Relaxed structures: C2/c Nb2O5(100) on P-3m1 MgI2(0001)

4 cells of Nb2O5(100) on 7 of MgI2(0001), with [02-1] along [5-4-10]; the film is strained by −0.9% and −2.2% in the plane and +1.2% along its normal. The learned potential PET-MAD placed the film on the substrate, for up to three pairs of terminations. DFT then relaxed up to 6 Å on each side of the interface, with the rest of the substrate held and the rest of the film rigid, and the same atoms of each slab alone.

The interface (42 I, 21 Mg, 48 Nb and 120 O atoms), relaxed in r2SCAN+rVV10:
231
Lattice="-2.0777 10.7959 0 -8.3107 -7.1972 0 0 0 51.2" pbc="T T F"
I -8.313 -2.403 6.757
I -4.158 -2.403 6.757
I -6.236 1.196 6.757
I -2.08 1.196 6.757
I -8.313 4.794 6.757
I -4.158 4.794 6.757
I -2.081 8.393 6.757
Mg -6.238 -3.604 8.411
Mg -8.316 -0.006 8.411
Mg -4.16 -0.006 8.411
Mg -0.005 -0.006 8.411
Mg -6.238 3.593 8.411
Mg -2.083 3.593 8.411
Mg -4.16 7.192 8.411
I -8.316 -4.802 10.072
I -6.238 -1.204 10.072
I -2.083 -1.204 10.072
I -8.316 2.395 10.072
I -4.16 2.395 10.072
I -6.238 5.993 10.072
I -2.083 5.993 10.072
I -8.311 -2.399 13.592
I -4.155 -2.399 13.592
I -6.233 1.2 13.592
I -2.078 1.199 13.592
I -8.311 4.798 13.592
I -4.155 4.798 13.592
I -2.078 8.397 13.592
Mg -6.233 -3.599 15.257
Mg -8.311 0 15.257
Mg -4.155 0 15.257
Mg 0 0 15.257
Mg -6.233 3.599 15.257
Mg -2.078 3.599 15.257
Mg -4.155 7.197 15.257
I -8.311 -4.798 16.923
I -6.233 -1.199 16.923
I -2.078 -1.2 16.923
I -8.311 2.399 16.923
I -4.155 2.399 16.923
I -6.233 5.998 16.923
I -2.078 5.998 16.923
I -4.191 -2.396 20.408
I -8.308 4.775 20.422
I -2.048 8.368 20.444
I -8.336 -2.407 20.509
I -6.242 1.167 20.506
I -2.119 1.211 20.456
I -4.141 4.764 20.466
Mg -6.24 -3.629 22.101
Mg -4.167 -0.032 22.143
Mg -0.017 -0.013 22.068
Mg -6.232 3.588 22.127
Mg -4.166 7.198 22.054
Mg -8.322 -0.016 22.203
Mg -2.101 3.578 22.194
I -2.09 -1.232 23.706
I -6.218 6.027 23.712
I -8.316 -4.88 23.765
I -6.237 -1.267 23.845
I -8.291 2.436 23.795
I -2.091 6.011 23.845
I -4.178 2.385 23.871
O -3.888 -0.53 26.679
O -6.36 0.765 26.679
O -9.13 1.136 26.748
O -2.346 3.911 26.714
O -4.807 5.238 26.699
O -7.568 5.677 26.728
O -7.88 -3.712 26.77
O -3.209 9.756 26.785
Nb -7.299 -5.314 27.541
O -5.03 -2.657 27.467
Nb -5.752 -0.826 27.487
Nb -7.663 2.038 27.526
Nb -4.186 3.666 27.549
Nb -6.083 6.54 27.505
O -7.535 -1.386 27.604
Nb -2.455 0.253 27.566
O -0.784 1.312 27.552
O -5.972 3.081 27.61
O -8.708 3.596 27.572
Nb -0.917 4.746 27.579
O -4.405 7.575 27.571
Nb -2.614 8.174 27.589
O -3.478 1.848 27.669
O -1.951 6.304 27.723
O -6.953 -4.819 29.334
O -2.52 -0.389 29.344
O -5.391 -0.344 29.289
O -7.694 1.429 29.318
O -3.851 4.201 29.333
O -6.145 5.96 29.305
O -0.958 4.091 29.353
O -2.281 8.712 29.368
O -4.127 -2.5 30.661
O -6.905 -2.144 30.655
O -9.314 -0.706 30.655
O -0.158 0.562 30.659
O -2.568 1.996 30.657
O -5.346 2.351 30.657
O -7.756 3.796 30.653
O -3.793 6.858 30.659
Nb -5.216 -1.104 31.032
Nb -7.065 1.939 31.045
Nb -5.51 6.437 31.043
Nb -6.771 -5.614 31.056
Nb -8.619 -2.563 31.059
Nb -1.871 0.135 31.058
Nb -3.654 3.387 31.05
Nb -2.093 7.876 31.069
O -5.426 -4.497 31.899
O -8.253 -4.267 31.905
O -3.874 0.004 31.898
O -6.698 0.231 31.891
O -9.058 1.801 31.905
O -2.312 4.501 31.905
O -5.143 4.732 31.895
O -3.58 9.229 31.908
O -5.618 -1.907 32.984
O -8.451 -1.677 32.979
O -1.698 1.022 32.979
O -4.06 2.591 32.984
O -6.893 2.821 32.979
O -9.254 4.391 32.984
O -2.502 7.089 32.984
O -5.334 7.319 32.979
Nb -8.674 -5.068 33.826
Nb -5.265 -3.62 33.83
Nb -7.116 -0.57 33.826
Nb -3.707 0.878 33.83
Nb -8.901 2.677 33.83
Nb -5.557 3.929 33.826
Nb -2.149 5.376 33.83
Nb -3.999 8.427 33.826
O -6.98 -4.011 34.219
O -2.995 -0.972 34.216
O -5.421 0.487 34.219
O -8.189 0.827 34.216
O -1.437 3.526 34.216
O -3.863 4.985 34.219
O -6.631 5.325 34.216
O -2.305 9.483 34.219
O -8.485 -5.845 35.561
O -4.619 -3.12 35.56
O -6.927 -1.347 35.561
O -3.061 1.378 35.56
O -8.255 3.178 35.56
O -5.369 3.152 35.561
O -1.502 5.877 35.56
O -3.811 7.65 35.561
O -6.113 -4.952 36.901
O -8.541 -3.494 36.904
O -1.789 -0.795 36.904
O -4.554 -0.453 36.901
O -6.983 1.004 36.904
O -9.749 1.346 36.901
O -2.996 4.045 36.901
O -5.425 5.502 36.904
Nb -7.827 -5.342 37.285
Nb -6.268 -0.843 37.285
Nb -2.857 0.604 37.292
Nb -8.052 2.403 37.292
Nb -4.71 3.655 37.285
Nb -1.299 5.102 37.292
Nb -6.493 6.901 37.292
Nb -3.152 8.153 37.285
O -5.915 -2.557 38.132
O -8.277 -0.99 38.142
O -1.524 1.709 38.142
O -4.357 1.941 38.132
O -6.718 3.509 38.142
O -9.551 3.741 38.132
O -2.798 6.44 38.132
O -5.16 8.007 38.142
O -7.676 -4.464 39.216
O -3.286 -0.196 39.221
O -6.118 0.034 39.216
O -8.48 1.603 39.221
O -1.727 4.302 39.221
O -4.56 4.532 39.216
O -6.922 6.101 39.221
O -3.002 9.03 39.216
Nb -6.338 -3.342 40.059
Nb -2.931 -1.902 40.057
Nb -8.125 -0.103 40.057
Nb -4.78 1.157 40.059
Nb -1.373 2.596 40.057
Nb -9.974 2.956 40.059
Nb -6.567 4.396 40.057
Nb -3.222 5.655 40.059
O -4.638 -2.319 40.463
O -7.422 -1.962 40.465
O -0.67 0.737 40.465
O -3.08 2.179 40.463
O -5.864 2.536 40.465
O -8.274 3.978 40.463
O -1.522 6.677 40.463
O -4.306 7.034 40.465
O -6.158 -4.136 41.796
O -2.294 -1.395 41.791
O -7.488 0.404 41.791
O -4.599 0.363 41.796
O -9.793 2.162 41.796
O -0.735 3.103 41.791
O -5.929 4.902 41.791
O -3.041 4.861 41.796
O -7.988 -6.283 43.547
O -6.43 -1.785 43.547
O -4.872 2.713 43.547
O -3.313 7.212 43.547
Nb -5.875 -3.621 43.586
O -3.968 -3.029 43.554
Nb -2.392 -2.01 43.568
O -9.162 -1.229 43.554
Nb -7.586 -0.21 43.568
Nb -4.316 0.878 43.586
O -2.41 1.47 43.554
Nb -0.834 2.489 43.568
Nb -9.51 2.677 43.586
O -7.604 3.269 43.554
Nb -6.028 4.288 43.568
Nb -2.758 5.376 43.586
O -7.546 -3.936 44.433
O -3.486 -0.655 44.421
O -5.987 0.562 44.433
O -8.68 1.144 44.421
O -1.927 3.843 44.421
O -4.429 5.061 44.433
O -7.122 5.642 44.421
O -2.871 9.559 44.433

The strained slab of C2/c Nb2O5(100) alone (48 Nb and 120 O atoms), relaxed in r2SCAN+rVV10:
168
Lattice="-2.0777 10.7959 0 -8.3107 -7.1972 0 0 0 32" pbc="T T F"
O -3.922 -0.54 7.146
O -9.117 1.26 7.145
O -7.952 -3.726 7.162
O -6.388 0.729 7.155
O -2.398 3.928 7.157
O -4.835 5.271 7.162
O -7.591 5.726 7.158
O -3.271 9.727 7.156
Nb -7.303 -5.31 7.992
O -5.033 -2.647 7.974
Nb -9.219 -2.453 7.983
Nb -5.751 -0.815 7.996
Nb -2.47 0.253 7.99
O -0.775 1.279 7.981
Nb -7.664 2.053 7.989
O -5.969 3.077 7.977
Nb -4.186 3.686 7.991
O -1.917 6.349 7.977
Nb -6.102 6.543 7.982
Nb -2.635 8.182 7.997
O -7.528 -1.421 8.114
O -3.484 1.849 8.111
O -8.678 3.648 8.109
O -4.411 7.577 8.113
O -6.983 -4.786 9.781
O -2.51 -0.379 9.776
O -5.388 -0.298 9.782
O -7.704 1.421 9.775
O -0.984 4.134 9.773
O -3.867 4.21 9.78
O -6.178 5.934 9.773
O -2.272 8.699 9.782
O -4.14 -2.495 11.105
O -6.924 -2.129 11.102
O -9.334 -0.696 11.104
O -0.17 0.57 11.106
O -2.583 2.004 11.1
O -5.364 2.369 11.107
O -7.777 3.804 11.1
O -3.807 6.867 11.102
Nb -6.786 -5.603 11.498
Nb -8.638 -2.553 11.494
Nb -5.226 -1.104 11.501
Nb -1.885 0.145 11.498
Nb -7.079 1.944 11.498
Nb -3.669 3.394 11.498
Nb -5.522 6.443 11.494
Nb -2.11 7.892 11.501
O -5.442 -4.489 12.348
O -8.271 -4.255 12.346
O -3.881 0.01 12.349
O -6.71 0.241 12.346
O -9.075 1.809 12.349
O -2.326 4.507 12.348
O -5.154 4.742 12.346
O -3.593 9.237 12.347
O -5.631 -1.899 13.431
O -8.464 -1.669 13.426
O -1.711 1.03 13.426
O -4.073 2.599 13.431
O -6.905 2.829 13.426
O -9.267 4.399 13.431
O -2.515 7.097 13.431
O -5.347 7.327 13.426
Nb -8.687 -5.06 14.274
Nb -5.278 -3.612 14.277
Nb -7.129 -0.562 14.274
Nb -3.72 0.886 14.277
Nb -8.914 2.685 14.277
Nb -5.57 3.937 14.274
Nb -2.162 5.384 14.277
Nb -4.012 8.435 14.274
O -6.993 -4.003 14.666
O -3.008 -0.964 14.663
O -5.434 0.495 14.666
O -8.202 0.835 14.663
O -1.45 3.534 14.663
O -3.876 4.993 14.666
O -6.644 5.333 14.663
O -2.318 9.491 14.666
O -8.498 -5.837 16.008
O -4.632 -3.112 16.007
O -6.94 -1.339 16.008
O -3.074 1.386 16.007
O -8.268 3.186 16.007
O -5.382 3.16 16.008
O -1.515 5.885 16.007
O -3.824 7.658 16.008
O -6.126 -4.944 17.349
O -4.567 -0.445 17.349
O -9.762 1.354 17.349
O -3.009 4.053 17.349
O -8.554 -3.486 17.351
O -1.802 -0.787 17.351
O -6.996 1.012 17.351
O -5.438 5.51 17.351
Nb -7.84 -5.334 17.732
Nb -6.281 -0.835 17.732
Nb -2.87 0.612 17.739
Nb -8.065 2.411 17.739
Nb -4.723 3.663 17.732
Nb -1.312 5.11 17.739
Nb -6.506 6.909 17.739
Nb -3.165 8.161 17.732
O -5.928 -2.549 18.579
O -8.29 -0.982 18.59
O -1.537 1.717 18.59
O -4.37 1.949 18.579
O -6.731 3.517 18.59
O -9.564 3.749 18.579
O -2.811 6.448 18.579
O -5.173 8.015 18.59
O -7.689 -4.456 19.664
O -3.299 -0.188 19.668
O -6.131 0.042 19.664
O -8.493 1.611 19.668
O -1.74 4.31 19.668
O -4.573 4.54 19.664
O -6.935 6.109 19.668
O -3.014 9.038 19.664
Nb -6.351 -3.334 20.507
Nb -2.944 -1.894 20.505
Nb -8.138 -0.095 20.505
Nb -4.793 1.165 20.507
Nb -1.386 2.604 20.505
Nb -9.987 2.964 20.507
Nb -6.58 4.404 20.505
Nb -3.235 5.663 20.507
O -4.651 -2.312 20.91
O -7.435 -1.954 20.913
O -0.683 0.745 20.913
O -3.093 2.187 20.91
O -5.877 2.544 20.913
O -8.287 3.986 20.91
O -1.534 6.685 20.91
O -4.319 7.042 20.913
O -6.171 -4.128 22.244
O -2.307 -1.388 22.238
O -7.501 0.412 22.238
O -4.612 0.371 22.244
O -9.806 2.17 22.244
O -0.748 3.111 22.238
O -5.942 4.91 22.238
O -3.054 4.869 22.244
O -8.001 -6.275 23.994
Nb -5.888 -3.613 24.033
O -3.981 -3.021 24.002
Nb -2.405 -2.002 24.015
O -6.443 -1.777 23.994
O -9.175 -1.221 24.002
Nb -7.599 -0.202 24.015
Nb -4.329 0.886 24.033
O -2.423 1.478 24.002
Nb -0.847 2.497 24.015
Nb -9.523 2.685 24.033
O -4.885 2.721 23.994
O -7.617 3.277 24.002
Nb -6.041 4.296 24.015
Nb -2.771 5.384 24.033
O -3.326 7.22 23.994
O -7.559 -3.928 24.88
O -3.499 -0.647 24.869
O -6 0.57 24.88
O -8.693 1.152 24.869
O -1.94 3.851 24.869
O -4.442 5.069 24.88
O -7.135 5.65 24.869
O -2.884 9.567 24.88
